Relaxed structures from a DFT study of an O vacancy in amorphous InGaZnO4 (cooled at 270 K/ps)

They can include metastable forms and reference structures, such as a clean host or a free molecule. Learned potentials proposed many of the starting structures, and made any amorphous part.

A periodic cell (Ga24In24O95Zn24, charge +2), relaxed in HSE06:
167
Lattice="12.9061 0 0 0 12.9061 0 0 0 12.9061" pbc="T T T"
O 6.78 5.564 0.011
Zn 2.787 2.887 0.095
Zn 5.592 2.789 0.325
O 4.212 4.084 0.255
O 4.233 1.383 0.632
Zn 6.65 7.475 0.554
Ga 10.626 10.35 0.703
O 5.945 11.922 0.754
O 11.353 12.009 0.834
O 9.93 4.161 0.914
O 12.014 5.958 1.005
O 7.387 2.682 1.065
Zn 10.407 2.248 1.283
O 8.902 10.493 1.339
O 11.61 8.997 1.421
In 7.87 4.64 1.501
In 1.07 5.851 1.477
O 4.772 7.114 1.503
Zn 0.759 2.068 1.597
In 3.119 8.455 1.647
O 1.583 10.196 1.668
O 1.706 3.896 1.756
O 9.493 0.734 2.131
O 8.005 7.523 2.242
O 11.991 1.612 2.319
Zn 10.862 5.241 2.401
O 2.179 1.07 2.511
Ga 4.168 1.125 2.513
Zn 7.743 1.304 2.455
Ga 8.205 9.329 2.539
Ga 11.13 12.822 2.556
O 1.462 7.553 2.65
Zn 5.947 11.831 2.742
In 1.845 11.956 2.708
O 6.503 9.971 2.916
In 0.045 9.211 2.993
O 5.973 0.856 3.12
O 6.442 5.113 3.146
Ga 4.989 6.305 3.159
O 12.584 11.539 3.216
O 3.977 12.124 3.231
O 4.172 2.858 3.269
Ga 2.743 3.998 3.347
O 9.039 5.02 3.284
O 3.742 8.785 3.679
O 12.199 4.984 3.795
O 3.381 5.701 3.778
Ga 7.77 6.537 3.82
O 11.663 7.776 3.945
Zn 5.851 3.406 4.007
O 9.325 9.79 3.975
O 7.68 2.527 4.096
Ga 5.5 9.102 4.183
O 6.067 7.355 4.308
O 1.587 3.254 4.523
O 10.547 12.493 4.58
Ga 8.96 3.709 4.674
O 7.509 12.251 4.741
O 1.8 12.37 4.749
Zn 1.917 1.417 4.775
Ga 12.353 6.391 4.944
Ga 10.212 8.43 4.851
O 10.491 2.815 4.988
In 12.476 3.268 4.968
O 9.017 7.08 5.045
In 2.464 7.719 4.965
O 0.866 9.226 5.036
Ga 9.12 11.368 4.97
In 12.638 12.237 5.213
Ga 6.877 1.19 5.298
In 3.797 12.01 5.394
O 5.428 10.23 5.628
Zn 10.188 1.135 5.845
O 1.099 6.36 5.812
O 12.776 1.305 5.86
O 5.796 2.811 5.908
O 5.478 0.158 6.138
O 8.433 4.64 6.163
O 10.965 9.283 6.307
Ga 6.714 11.464 6.365
O 8.285 1.34 6.543
O 11.315 6.311 6.46
O 2.669 1.341 6.619
Ga 12.797 9.584 6.569
O 8.495 10.759 6.616
Ga 9.497 6.044 6.707
Zn 4.379 2.031 6.915
O 3.32 7.965 6.925
O 0.183 3.802 6.959
Zn 6.667 4.163 7.014
O 3.09 10.997 6.975
O 12.807 11.357 7.043
O 5.821 5.836 7.225
Ga 1.288 5.233 7.294
O 10.423 0.128 7.556
In 0.972 1.828 7.648
O 8.796 7.47 7.611
In 4.567 9.684 7.64
O 2.949 4.862 7.933
In 9.55 9.408 7.916
Zn 7.031 7.049 8.006
Zn 11.969 7.091 8.136
O 6.034 11.115 8.062
Ga 8.853 0.839 8.213
O 0.282 8.778 8.19
In 4.275 6.52 8.353
O 10.091 5.075 8.55
Zn 2.132 8.554 8.451
Zn 2.348 11.563 8.597
Zn 11.908 4.202 8.745
O 5.582 8.229 8.739
In 11.926 12.378 8.746
O 4.266 2.502 8.838
O 0.321 5.776 8.845
O 7.158 3.619 8.878
O 9.708 2.169 9.173
Ga 8.955 3.805 9.217
O 1.127 12.886 9.158
O 7.428 0.358 9.264
O 12.791 2.473 9.264
O 10.808 8.069 9.273
O 10.874 10.693 9.341
O 3.176 9.971 9.407
Ga 3.491 3.999 9.523
O 8.341 9.613 9.62
In 6.029 1.892 9.692
Ga 6.264 11.829 9.701
O 2.818 7.274 9.757
Zn 9.515 6.808 9.937
O 7.579 6.624 9.962
O 4.746 5.164 10.25
In 12.288 9.306 10.232
O 5.033 0.156 10.444
Zn 11.054 2.064 10.571
In 6.737 8.542 10.573
O 2.122 4.202 10.74
Ga 9.564 10.406 10.678
O 11.768 0.216 10.784
In 1.357 6.222 10.765
In 6.781 4.929 10.858
Zn 3.733 8.757 10.881
Zn 0.564 3.126 11.022
O 6.056 10.609 11.027
O 11.707 3.953 11.097
O 8.825 4.124 11.081
In 0.871 0.014 11.323
O 0.533 10.725 11.334
O 0.077 7.721 11.367
O 6.463 2.806 11.456
O 8.889 11.779 11.644
O 5.144 7.639 11.658
O 10.087 6.464 11.793
O 10.692 9.552 11.896
Zn 8.243 2.427 12.136
Ga 10.352 4.696 12.068
O 10.008 1.801 12.288
Zn 10.381 12.839 12.276
O 1.166 1.897 12.429
In 4.281 5.956 12.442
In 4.506 12.544 12.357
O 7.597 8.787 12.482
O 2.461 12.149 12.496
O 2.228 6.37 12.744
O 3.111 9.263 12.656
Ga 1.749 10.428 12.661
In 7.365 10.808 12.747
In 11.445 7.605 12.769

A periodic cell (Ga24In24O95Zn24, charge +2), relaxed in r2SCAN:
167
Lattice="12.9061 0 0 0 12.9061 0 0 0 12.9061" pbc="T T T"
O 2.319 6.683 0.102
Zn 2.806 2.94 0.21
Zn 5.61 2.818 0.356
O 4.242 4.128 0.443
Zn 6.606 7.461 0.503
O 4.252 1.406 0.678
Ga 10.65 10.347 0.691
O 10.028 4.133 0.824
O 6.039 12.031 0.807
O 11.428 11.994 0.766
O 12.077 5.922 0.989
O 7.425 2.687 1.052
Zn 10.423 2.236 1.27
O 8.935 10.513 1.341
O 11.577 8.973 1.447
In 7.948 4.663 1.454
O 4.85 7.107 1.475
In 3.104 8.367 1.519
Zn 0.754 2.067 1.611
In 1.108 5.853 1.609
O 1.564 10.174 1.602
O 1.714 3.886 1.871
O 9.513 0.677 2.037
O 8.076 7.492 2.203
O 11.987 1.588 2.306
Zn 7.789 1.291 2.408
Zn 10.942 5.194 2.39
Ga 8.23 9.302 2.502
Ga 11.157 12.785 2.508
O 2.167 1.092 2.57
Ga 4.194 1.139 2.553
In 1.899 11.921 2.665
O 1.463 7.557 2.77
Zn 6.044 11.862 2.824
O 6.525 9.959 2.853
In 0.057 9.216 3
O 6.503 5.119 3.113
Ga 5.029 6.316 3.13
O 6.026 0.933 3.18
O 9.133 5.007 3.24
O 12.563 11.512 3.184
O 4.031 12.179 3.246
O 4.181 2.861 3.331
Ga 2.762 4.01 3.464
O 3.76 8.754 3.604
O 12.255 4.937 3.829
O 3.419 5.726 3.801
Ga 7.799 6.538 3.792
Zn 5.929 3.407 3.924
O 11.671 7.737 3.929
O 9.356 9.773 3.946
O 7.792 2.531 4.03
Ga 5.498 9.105 4.124
O 6.108 7.36 4.287
O 10.546 12.52 4.542
O 7.504 12.196 4.606
Zn 1.915 1.41 4.672
O 1.659 3.31 4.738
Ga 9.03 3.721 4.653
O 1.767 12.316 4.696
Ga 10.233 8.421 4.834
In 2.499 7.662 4.931
Ga 9.125 11.363 4.906
O 10.55 2.813 5.045
Ga 12.375 6.383 4.951
O 9.04 7.064 5.037
O 0.89 9.185 5.036
Ga 6.889 1.17 5.173
In 12.525 3.298 5.176
In 12.63 12.276 5.185
In 3.753 12.123 5.46
O 5.468 10.193 5.607
Zn 10.137 1.125 5.807
O 5.88 2.818 5.813
O 1.097 6.296 5.861
O 0.027 1.313 5.966
O 5.565 0.134 6.124
O 8.458 4.631 6.148
O 10.995 9.243 6.31
Ga 6.716 11.455 6.337
O 2.89 1.175 6.423
O 8.263 1.274 6.48
O 11.335 6.265 6.485
Ga 12.839 9.586 6.545
O 8.51 10.8 6.579
Ga 9.489 6.065 6.694
Zn 4.504 2.042 6.851
O 3.33 7.893 6.928
O 3.073 10.932 6.939
Zn 6.67 4.156 6.972
O 12.808 11.352 6.997
O 5.819 5.812 7.234
O 0.105 3.732 7.274
Ga 1.246 5.235 7.395
O 10.406 0.084 7.489
O 8.79 7.504 7.602
In 4.589 9.621 7.574
In 1.322 1.754 7.682
In 9.553 9.453 7.896
O 2.887 4.853 8.027
Zn 7.023 7.053 7.966
Zn 11.986 7.201 8.082
O 6.042 11.083 8.053
Ga 8.836 0.799 8.159
O 0.32 8.828 8.201
Zn 2.172 8.519 8.432
O 10.01 5.151 8.546
In 4.288 6.406 8.463
Zn 2.341 11.48 8.579
O 4.344 2.562 8.708
O 5.583 8.19 8.748
In 11.94 12.369 8.667
O 7.153 3.604 8.845
Zn 11.832 4.449 8.797
O 0.306 5.899 8.927
O 9.792 2.195 8.992
O 1.129 12.857 9.043
Ga 8.939 3.79 9.14
O 7.451 0.356 9.277
O 10.822 8.115 9.267
O 10.856 10.738 9.348
O 3.216 9.966 9.387
O 1.661 2.612 9.514
Ga 3.209 3.804 9.58
O 8.325 9.635 9.603
In 5.999 1.889 9.668
Ga 6.252 11.817 9.69
O 2.857 7.322 9.815
O 7.586 6.605 9.944
Zn 9.511 6.828 9.866
In 12.303 9.375 10.235
O 4.668 5.014 10.27
O 5.018 0.148 10.437
Zn 10.906 2.032 10.55
In 6.745 8.532 10.565
O 11.857 0.362 10.671
Ga 9.547 10.407 10.681
O 11.743 3.832 10.794
In 6.756 4.897 10.814
In 1.372 6.397 10.884
Zn 3.803 8.823 10.883
O 8.863 4.039 11.021
Zn 0.688 3.277 11.089
O 6.051 10.619 11.054
In 0.985 0.165 11.236
O 2.199 4.516 11.171
O 0.579 10.84 11.257
O 6.443 2.784 11.461
O 0.136 7.886 11.481
O 10.26 6.386 11.647
O 5.15 7.593 11.643
O 8.916 11.804 11.643
Ga 10.395 4.616 11.95
O 10.691 9.539 11.885
Zn 8.212 2.382 12.123
Zn 10.441 12.826 12.249
O 9.993 1.775 12.261
In 4.213 5.887 12.356
In 4.549 12.546 12.391
O 1.168 1.984 12.499
O 7.618 8.782 12.482
O 2.469 12.248 12.514
O 3.249 9.457 12.626
Ga 1.775 10.501 12.606
In 11.437 7.588 12.794
In 7.378 10.821 12.772
O 6.866 5.556 12.857

A periodic cell (Ga24In24O95Zn24, charge +2), relaxed in HSE06:
167
Lattice="12.9061 0 0 0 12.9061 0 0 0 12.9061" pbc="T T T"
O 2.314 6.671 0.066
Zn 2.818 2.919 0.215
Zn 5.615 2.84 0.35
O 4.237 4.134 0.395
Zn 6.592 7.439 0.494
O 4.265 1.411 0.689
Ga 10.631 10.323 0.695
O 10.037 4.127 0.82
O 6.002 11.979 0.788
O 11.394 11.971 0.773
O 12.09 5.93 1.002
O 7.427 2.697 1.061
Zn 10.424 2.22 1.26
O 8.915 10.481 1.33
O 11.596 8.969 1.438
In 7.955 4.661 1.46
O 4.837 7.103 1.481
In 3.113 8.357 1.522
Zn 0.762 2.062 1.599
In 1.124 5.857 1.571
O 1.575 10.209 1.617
O 1.719 3.898 1.861
O 9.516 0.678 2.063
O 8.062 7.5 2.214
O 11.994 1.572 2.275
Zn 7.792 1.303 2.424
Zn 10.949 5.184 2.392
Ga 8.21 9.304 2.518
Ga 11.161 12.782 2.502
O 2.17 1.083 2.563
Ga 4.197 1.141 2.564
O 1.471 7.562 2.729
In 1.892 11.926 2.704
Zn 6.003 11.849 2.807
O 6.515 9.961 2.887
In 0.07 9.211 2.989
O 6.5 5.118 3.114
Ga 5.026 6.316 3.131
O 6.026 0.912 3.173
O 9.124 4.993 3.232
O 12.565 11.525 3.196
O 4.173 2.86 3.335
O 4.012 12.193 3.28
Ga 2.756 4.014 3.46
O 3.763 8.733 3.614
O 3.419 5.721 3.799
Ga 7.795 6.536 3.789
Zn 5.923 3.411 3.941
O 12.223 4.936 3.861
O 11.685 7.756 3.939
O 7.782 2.525 4.048
O 9.347 9.774 3.954
Ga 5.496 9.092 4.149
O 6.108 7.35 4.289
O 7.514 12.203 4.647
O 10.548 12.509 4.562
Zn 1.906 1.425 4.672
O 1.63 3.316 4.71
Ga 9.028 3.716 4.654
O 1.758 12.335 4.717
Ga 10.233 8.422 4.829
In 2.499 7.676 4.942
Ga 9.127 11.358 4.926
O 10.546 2.808 5.044
Ga 12.372 6.391 4.953
O 9.054 7.055 5.015
O 0.891 9.188 5.028
Ga 6.891 1.168 5.196
In 12.511 3.305 5.189
In 12.623 12.29 5.188
In 3.742 12.159 5.482
O 5.489 10.164 5.634
Zn 10.127 1.12 5.813
O 5.882 2.819 5.825
O 1.099 6.311 5.852
O 0.024 1.321 5.97
O 5.559 0.132 6.124
O 8.468 4.636 6.142
O 10.992 9.227 6.313
Ga 6.718 11.447 6.338
O 2.885 1.198 6.424
O 8.263 1.283 6.498
O 11.336 6.273 6.483
Ga 12.83 9.588 6.536
O 8.518 10.787 6.593
Ga 9.495 6.069 6.684
Zn 4.505 2.051 6.867
O 3.338 7.913 6.922
O 3.098 10.955 6.948
Zn 6.681 4.165 6.979
O 12.778 11.352 6.982
O 5.823 5.818 7.247
O 0.107 3.744 7.259
Ga 1.248 5.239 7.38
O 10.408 0.106 7.519
O 8.786 7.502 7.579
In 4.598 9.637 7.586
In 1.31 1.748 7.671
In 9.551 9.434 7.895
O 2.893 4.872 8.008
Zn 7.024 7.062 7.982
Zn 11.989 7.214 8.076
O 6.046 11.102 8.057
Ga 8.838 0.823 8.173
O 0.323 8.843 8.195
In 4.29 6.42 8.45
Zn 2.178 8.53 8.422
O 10.014 5.155 8.548
Zn 2.352 11.488 8.587
O 4.361 2.564 8.723
In 11.931 12.352 8.668
Zn 11.835 4.455 8.794
O 5.577 8.198 8.752
O 7.164 3.615 8.856
O 0.309 5.903 8.905
O 9.789 2.211 9.008
O 1.113 12.854 9.038
Ga 8.944 3.804 9.153
O 7.451 0.378 9.284
O 10.822 8.118 9.264
O 3.219 9.967 9.384
O 10.866 10.728 9.361
O 1.666 2.626 9.47
Ga 3.212 3.817 9.551
O 8.344 9.593 9.606
In 6.011 1.904 9.681
Ga 6.261 11.834 9.69
O 2.856 7.321 9.799
Zn 9.518 6.829 9.882
O 7.589 6.608 9.954
In 12.3 9.369 10.241
O 4.676 5.024 10.255
O 5.043 0.164 10.457
Zn 10.904 2.029 10.562
In 6.738 8.531 10.564
O 11.859 0.356 10.665
Ga 9.552 10.374 10.682
O 11.753 3.824 10.798
In 6.756 4.91 10.817
In 1.367 6.397 10.843
Zn 3.79 8.815 10.888
O 8.871 4.05 11.028
O 6.077 10.615 11.028
Zn 0.711 3.261 11.068
O 2.195 4.529 11.122
In 0.969 0.139 11.23
O 0.574 10.825 11.278
O 6.451 2.804 11.458
O 0.125 7.862 11.452
O 5.144 7.578 11.636
O 8.915 11.765 11.643
O 10.284 6.382 11.657
O 10.692 9.519 11.891
Ga 10.406 4.615 11.951
Zn 8.218 2.408 12.135
Zn 10.429 12.807 12.242
O 9.984 1.756 12.261
In 4.182 5.881 12.31
In 4.547 12.576 12.39
O 1.181 1.968 12.478
O 7.585 8.777 12.477
O 2.486 12.243 12.458
O 3.22 9.429 12.637
Ga 1.782 10.511 12.622
In 11.462 7.582 12.794
In 7.367 10.806 12.759
O 6.893 5.542 12.86

A periodic cell (Ga24In24O95Zn24, charge +2), relaxed in r2SCAN:
167
Lattice="12.9061 0 0 0 12.9061 0 0 0 12.9061" pbc="T T T"
O 2.534 6.954 0.026
O 4.131 4.096 0.236
O 2.218 12.213 0.184
Zn 5.53 2.815 0.306
Zn 2.664 2.922 0.271
Zn 6.724 7.44 0.529
Ga 10.785 10.442 0.62
O 11.472 12.182 0.561
O 4.179 1.413 0.687
O 10.027 4.231 0.736
O 5.992 12.006 0.755
O 7.368 2.729 1.006
In 1.193 5.777 1.142
O 12.076 6.116 1.086
Zn 10.474 2.383 1.179
O 9.029 10.577 1.248
In 7.968 4.689 1.401
O 11.643 9.048 1.391
O 4.969 7.097 1.491
In 3.206 8.378 1.537
O 1.602 9.986 1.687
Zn 0.727 2.229 1.844
O 9.493 0.629 1.853
O 1.758 3.944 1.954
O 8.182 7.505 2.161
Zn 7.79 1.353 2.343
O 11.877 1.758 2.338
Zn 10.982 5.322 2.417
Ga 8.341 9.336 2.419
Ga 11.191 0.005 2.516
In 1.913 11.959 2.509
Ga 4.178 1.195 2.578
O 2.161 1.178 2.677
O 1.588 7.322 2.7
O 6.605 9.954 2.76
Zn 6.057 11.875 2.772
In 0.173 8.892 2.906
O 12.611 11.776 3
O 6.049 0.967 3.143
O 6.571 5.138 3.079
O 9.174 5.001 3.204
Ga 5.109 6.349 3.181
O 4.061 12.205 3.151
O 4.228 2.95 3.265
Ga 2.788 4.079 3.543
O 3.863 8.687 3.597
Ga 7.893 6.535 3.756
Zn 5.992 3.422 3.875
O 12.156 4.84 3.902
O 11.66 7.612 3.868
O 9.427 9.768 3.892
O 7.886 2.506 3.975
O 3.576 5.723 3.961
Ga 5.6 9.114 4.072
O 6.237 7.386 4.282
O 7.52 12.166 4.512
O 10.542 12.54 4.464
Ga 9.088 3.721 4.634
O 1.814 12.187 4.593
Zn 1.919 1.388 4.694
O 1.699 3.345 4.802
Ga 10.28 8.4 4.789
Ga 9.146 11.356 4.849
In 2.556 7.553 4.89
Ga 12.395 6.305 4.953
O 9.091 7.056 5.034
O 0.897 9.055 4.958
Ga 6.932 1.138 5.084
In 12.687 12.262 5.077
O 10.546 2.788 5.158
In 12.541 3.24 5.194
In 3.752 12.038 5.367
O 5.507 10.202 5.547
O 5.957 2.789 5.732
Zn 10.151 1.076 5.838
O 1.118 6.238 5.848
O 0.101 1.279 5.867
O 5.566 0.103 6.016
O 8.456 4.64 6.103
O 11.027 9.18 6.274
Ga 6.742 11.461 6.303
O 2.91 1.145 6.378
O 8.239 1.139 6.458
O 11.376 6.232 6.502
Ga 12.878 9.546 6.47
O 8.534 10.787 6.524
Zn 4.604 1.883 6.695
Ga 9.53 6.038 6.686
Zn 6.677 4.119 6.939
O 3.338 7.895 6.902
O 3.094 10.901 6.902
O 12.746 11.305 6.863
O 5.824 5.77 7.229
O 0.154 3.641 7.318
Ga 1.278 5.168 7.367
O 10.425 0.056 7.497
In 4.612 9.619 7.522
O 8.831 7.482 7.611
In 1.421 1.803 7.722
O 2.984 4.83 7.848
Zn 7.045 7.033 7.866
In 9.613 9.457 7.872
O 6.031 11.103 8.014
Ga 8.819 0.705 8.149
Zn 12.054 7.194 8.067
O 0.347 8.845 8.165
In 4.269 6.462 8.385
Zn 2.197 8.58 8.428
O 10.019 5.09 8.508
Zn 2.417 11.56 8.549
O 4.449 2.377 8.561
In 12.065 12.404 8.593
O 5.627 8.185 8.664
O 1.188 0.031 8.786
O 7.119 3.574 8.827
Zn 11.858 4.398 8.823
O 0.354 5.854 8.896
O 9.67 2.112 9.031
Ga 8.919 3.752 9.108
O 10.864 8.124 9.223
O 7.425 0.251 9.273
Ga 3.444 3.724 9.298
O 10.912 10.795 9.333
O 3.234 10.006 9.381
O 1.817 2.895 9.59
O 8.387 9.677 9.579
In 6.022 1.768 9.683
Ga 6.21 11.726 9.709
Zn 9.535 6.809 9.761
O 2.863 7.329 9.782
O 7.594 6.559 9.876
O 4.537 4.964 10.214
In 12.311 9.405 10.212
O 11.996 0.428 10.514
In 6.83 8.473 10.49
O 5.016 0.049 10.565
Zn 10.809 1.866 10.565
O 11.653 3.703 10.715
In 6.691 4.879 10.712
Ga 9.573 10.535 10.652
In 1.372 6.406 10.832
Zn 3.891 8.91 10.892
O 8.81 4.079 10.979
O 6.003 10.435 10.974
Zn 0.65 3.183 11.152
O 6.374 2.802 11.414
O 0.555 10.813 11.439
O 10.319 6.395 11.538
O 5.201 7.596 11.546
O 0.166 7.944 11.466
O 8.711 11.806 11.627
Ga 10.4 4.62 11.833
O 10.701 9.616 11.84
O 1.284 4.769 12.044
Zn 8.158 2.489 12.07
In 0.302 12.874 12.097
O 9.894 1.772 12.271
In 4.353 5.968 12.446
O 7.692 8.725 12.451
In 4.342 12.494 12.501
O 0.961 1.936 12.696
In 11.421 7.63 12.732
O 3.457 9.682 12.657
Ga 1.795 10.39 12.71
In 7.245 10.703 12.738
O 6.798 5.532 12.8
Zn 9.632 12.871 12.878

A periodic cell (Ga24In24O95Zn24, charge +2), relaxed in HSE06:
167
Lattice="12.9061 0 0 0 12.9061 0 0 0 12.9061" pbc="T T T"
O 2.532 6.921 0.025
O 4.13 4.098 0.193
O 2.257 12.208 0.164
Zn 5.543 2.841 0.297
Zn 2.688 2.894 0.288
Zn 6.73 7.428 0.536
Ga 10.787 10.427 0.625
O 11.475 12.166 0.564
O 4.2 1.426 0.702
O 10.025 4.233 0.726
O 5.964 11.972 0.741
O 7.377 2.74 1.01
In 1.19 5.756 1.115
O 12.086 6.12 1.093
Zn 10.468 2.38 1.155
O 9.03 10.555 1.244
In 7.971 4.689 1.405
O 11.673 9.045 1.383
O 4.96 7.086 1.488
In 3.194 8.35 1.537
O 1.605 10.011 1.716
Zn 0.73 2.218 1.833
O 9.495 0.625 1.854
O 1.769 3.94 1.934
O 8.172 7.517 2.169
O 11.873 1.772 2.311
Zn 7.797 1.367 2.353
Zn 10.987 5.316 2.419
Ga 8.329 9.345 2.432
Ga 11.191 0.027 2.515
In 1.915 11.964 2.536
Ga 4.187 1.195 2.589
O 2.167 1.171 2.668
O 1.591 7.314 2.672
O 6.599 9.957 2.786
Zn 6.027 11.864 2.762
In 0.188 8.863 2.9
O 12.622 11.839 3.01
O 6.056 0.95 3.143
O 6.568 5.139 3.078
O 9.165 4.992 3.195
Ga 5.105 6.351 3.18
O 4.049 12.219 3.177
O 4.226 2.946 3.273
Ga 2.786 4.08 3.531
O 3.867 8.653 3.596
Ga 7.888 6.536 3.752
Zn 5.988 3.426 3.891
O 12.139 4.845 3.923
O 11.667 7.624 3.879
O 9.42 9.77 3.902
O 7.883 2.503 3.987
O 3.571 5.721 3.951
Ga 5.595 9.104 4.087
O 6.237 7.379 4.278
O 7.525 12.165 4.549
O 10.539 12.538 4.474
Ga 9.087 3.72 4.634
O 1.813 12.203 4.609
Zn 1.913 1.404 4.691
O 1.673 3.352 4.764
Ga 10.275 8.4 4.787
In 2.56 7.553 4.898
Ga 9.15 11.354 4.867
Ga 12.39 6.311 4.96
O 9.097 7.047 5.018
O 0.895 9.044 4.954
Ga 6.932 1.133 5.095
In 12.687 12.286 5.078
O 10.544 2.788 5.154
In 12.531 3.247 5.202
In 3.74 12.069 5.387
O 5.522 10.175 5.566
O 5.964 2.786 5.741
Zn 10.141 1.076 5.841
O 1.117 6.243 5.845
O 0.101 1.294 5.86
O 5.559 0.098 6.013
O 8.465 4.643 6.1
O 11.02 9.156 6.281
Ga 6.743 11.45 6.3
O 2.908 1.175 6.377
O 8.236 1.14 6.47
O 11.374 6.232 6.504
Ga 12.864 9.547 6.458
O 8.542 10.779 6.538
Zn 4.616 1.876 6.711
Ga 9.531 6.042 6.682
O 12.7 11.303 6.836
Zn 6.685 4.127 6.944
O 3.344 7.901 6.896
O 3.118 10.914 6.906
O 5.823 5.774 7.243
O 0.162 3.642 7.31
Ga 1.277 5.17 7.36
O 10.426 0.088 7.524
In 4.617 9.627 7.529
O 8.823 7.48 7.594
In 1.414 1.803 7.713
O 2.981 4.84 7.844
Zn 7.038 7.043 7.887
In 9.604 9.439 7.872
O 6.03 11.114 8.014
Zn 12.052 7.208 8.063
Ga 8.814 0.724 8.159
O 0.345 8.861 8.157
In 4.268 6.465 8.377
Zn 2.195 8.574 8.411
O 10.019 5.095 8.511
O 4.472 2.379 8.57
Zn 2.421 11.556 8.551
In 12.055 12.395 8.591
O 1.169 0.021 8.732
O 5.613 8.191 8.669
O 7.128 3.589 8.838
Zn 11.856 4.403 8.822
O 0.349 5.856 8.88
O 9.652 2.121 9.055
Ga 8.922 3.766 9.123
O 10.862 8.132 9.22
O 7.415 0.269 9.275
Ga 3.454 3.727 9.278
O 3.226 9.994 9.375
O 10.925 10.794 9.354
O 1.832 2.889 9.567
O 8.404 9.644 9.587
In 6.033 1.785 9.695
Ga 6.203 11.745 9.703
Zn 9.536 6.818 9.777
O 2.845 7.31 9.766
O 7.592 6.574 9.891
O 4.545 4.961 10.193
In 12.306 9.404 10.218
O 12.035 0.444 10.504
In 6.812 8.482 10.495
O 5.019 0.068 10.573
Zn 10.817 1.859 10.566
O 11.654 3.698 10.714
In 6.686 4.896 10.709
Ga 9.578 10.51 10.658
In 1.357 6.399 10.81
Zn 3.85 8.87 10.889
O 8.814 4.101 10.984
O 6.025 10.452 10.959
Zn 0.664 3.168 11.143
O 6.386 2.82 11.408
O 0.163 7.935 11.442
O 10.345 6.399 11.545
O 5.192 7.572 11.522
O 0.552 10.804 11.471
O 8.726 11.782 11.635
Ga 10.408 4.626 11.829
O 10.707 9.6 11.848
O 1.246 4.779 12.017
Zn 8.168 2.52 12.075
In 0.306 12.858 12.094
O 9.886 1.758 12.262
In 4.349 5.972 12.448
O 7.652 8.735 12.45
In 4.349 12.538 12.498
O 0.981 1.912 12.682
In 11.45 7.625 12.732
O 3.414 9.603 12.666
Ga 1.802 10.396 12.737
In 7.244 10.708 12.723
O 6.812 5.524 12.805
Zn 9.647 12.861 12.878
